Relaxed structures from a DFT study of RuO adsorbed on Ru(0001) precovered with 5.9 N per nm²

They can include metastable forms and reference structures, such as a clean host or a free molecule. Learned potentials proposed many of the starting structures, and made any amorphous part.

A slab (N6ORu65), relaxed in rev-vdW-DF2 with the first 32 atoms held:
72
Lattice="10.8425 0 0 -5.4212 9.3898 0 0 0 22.5" pbc="T T F"
Ru 0 1.565 6
Ru 2.711 1.565 6
Ru 5.421 1.565 6
Ru 8.132 1.565 6
Ru -1.355 3.912 6
Ru 1.355 3.912 6
Ru 4.066 3.912 6
Ru 6.777 3.912 6
Ru -2.711 6.26 6
Ru 0 6.26 6
Ru 2.711 6.26 6
Ru 5.421 6.26 6
Ru -4.066 8.607 6
Ru -1.355 8.607 6
Ru 1.355 8.607 6
Ru 4.066 8.607 6
Ru 1.355 0.783 8.138
Ru 4.066 0.783 8.138
Ru 6.777 0.783 8.138
Ru 9.487 0.783 8.138
Ru 0 3.13 8.138
Ru 2.711 3.13 8.138
Ru 5.421 3.13 8.138
Ru 8.132 3.13 8.138
Ru -1.355 5.477 8.138
Ru 1.355 5.477 8.138
Ru 4.066 5.477 8.138
Ru 6.777 5.477 8.138
Ru -2.711 7.825 8.138
Ru 0 7.825 8.138
Ru 2.711 7.825 8.138
Ru 5.421 7.825 8.138
Ru 5.439 1.554 10.248
Ru 1.364 3.925 10.245
Ru 0.006 6.257 10.249
Ru 0.004 1.548 10.271
Ru 2.711 1.565 10.291
Ru 8.13 1.558 10.253
Ru -1.35 3.932 10.295
Ru 4.057 3.922 10.282
Ru 6.788 3.9 10.299
Ru -2.727 6.265 10.283
Ru 2.713 6.255 10.283
Ru 5.424 6.257 10.253
Ru -4.075 8.609 10.25
Ru -1.343 8.606 10.275
Ru 1.35 8.626 10.3
Ru 4.078 8.597 10.3
Ru 2.703 7.821 12.326
Ru 1.354 0.822 12.387
Ru 4.045 0.767 12.374
Ru 9.528 0.766 12.38
Ru -0.008 3.098 12.389
Ru 2.716 3.134 12.39
Ru 5.385 3.159 12.382
Ru 8.168 3.186 12.412
Ru 4.035 5.448 12.385
Ru 6.82 5.404 12.402
Ru -1.439 5.483 12.429
Ru 1.41 5.514 12.446
Ru -2.65 7.836 12.383
Ru 0.003 7.824 12.396
Ru 6.768 0.736 12.471
Ru 5.39 7.833 12.465
N 5.326 1.608 13.482
N 8.224 1.577 13.473
N 5.411 6.137 13.482
N -3.978 8.661 13.467
N 1.365 3.824 13.621
N -0.093 6.325 13.648
Ru -0.096 4.645 14.61
O -0.7 4.298 16.137

A slab (N6ORu65), relaxed in rev-vdW-DF2 with the first 32 atoms held:
72
Lattice="10.8425 0 0 -5.4212 9.3898 0 0 0 22.5" pbc="T T F"
Ru 0 1.565 6
Ru 2.711 1.565 6
Ru 5.421 1.565 6
Ru 8.132 1.565 6
Ru -1.355 3.912 6
Ru 1.355 3.912 6
Ru 4.066 3.912 6
Ru 6.777 3.912 6
Ru -2.711 6.26 6
Ru 0 6.26 6
Ru 2.711 6.26 6
Ru 5.421 6.26 6
Ru -4.066 8.607 6
Ru -1.355 8.607 6
Ru 1.355 8.607 6
Ru 4.066 8.607 6
Ru 1.355 0.783 8.138
Ru 4.066 0.783 8.138
Ru 6.777 0.783 8.138
Ru 9.487 0.783 8.138
Ru 0 3.13 8.138
Ru 2.711 3.13 8.138
Ru 5.421 3.13 8.138
Ru 8.132 3.13 8.138
Ru -1.355 5.477 8.138
Ru 1.355 5.477 8.138
Ru 4.066 5.477 8.138
Ru 6.777 5.477 8.138
Ru -2.711 7.825 8.138
Ru 0 7.825 8.138
Ru 2.711 7.825 8.138
Ru 5.421 7.825 8.138
Ru 5.421 1.563 10.248
Ru 1.363 3.921 10.244
Ru 0.014 6.258 10.243
Ru 0 1.547 10.276
Ru 2.719 1.576 10.284
Ru 8.132 1.573 10.28
Ru -1.341 3.917 10.283
Ru 4.062 3.905 10.285
Ru 6.79 3.908 10.283
Ru -2.728 6.266 10.277
Ru 2.71 6.256 10.294
Ru 5.422 6.271 10.264
Ru -4.081 8.598 10.272
Ru -1.342 8.608 10.285
Ru 1.346 8.611 10.28
Ru 4.079 8.6 10.263
Ru 1.389 0.825 12.38
Ru 4.047 0.774 12.379
Ru 6.799 0.762 12.378
Ru 9.446 0.859 12.389
Ru -0.05 3.063 12.414
Ru 2.703 3.139 12.391
Ru 5.412 3.16 12.378
Ru 8.191 3.157 12.35
Ru 4.051 5.423 12.389
Ru 6.826 5.401 12.391
Ru -1.434 5.47 12.412
Ru -2.652 7.831 12.379
Ru 0.009 7.809 12.388
Ru 2.656 7.84 12.388
Ru 1.4 5.505 12.456
Ru 5.42 7.824 12.513
N 5.428 1.568 13.434
N 5.436 6.073 13.5
N -3.907 8.693 13.5
N 3.915 8.704 13.501
N 1.346 3.789 13.633
N -0.109 6.305 13.638
Ru -0.116 4.622 14.61
O -0.722 4.273 16.135
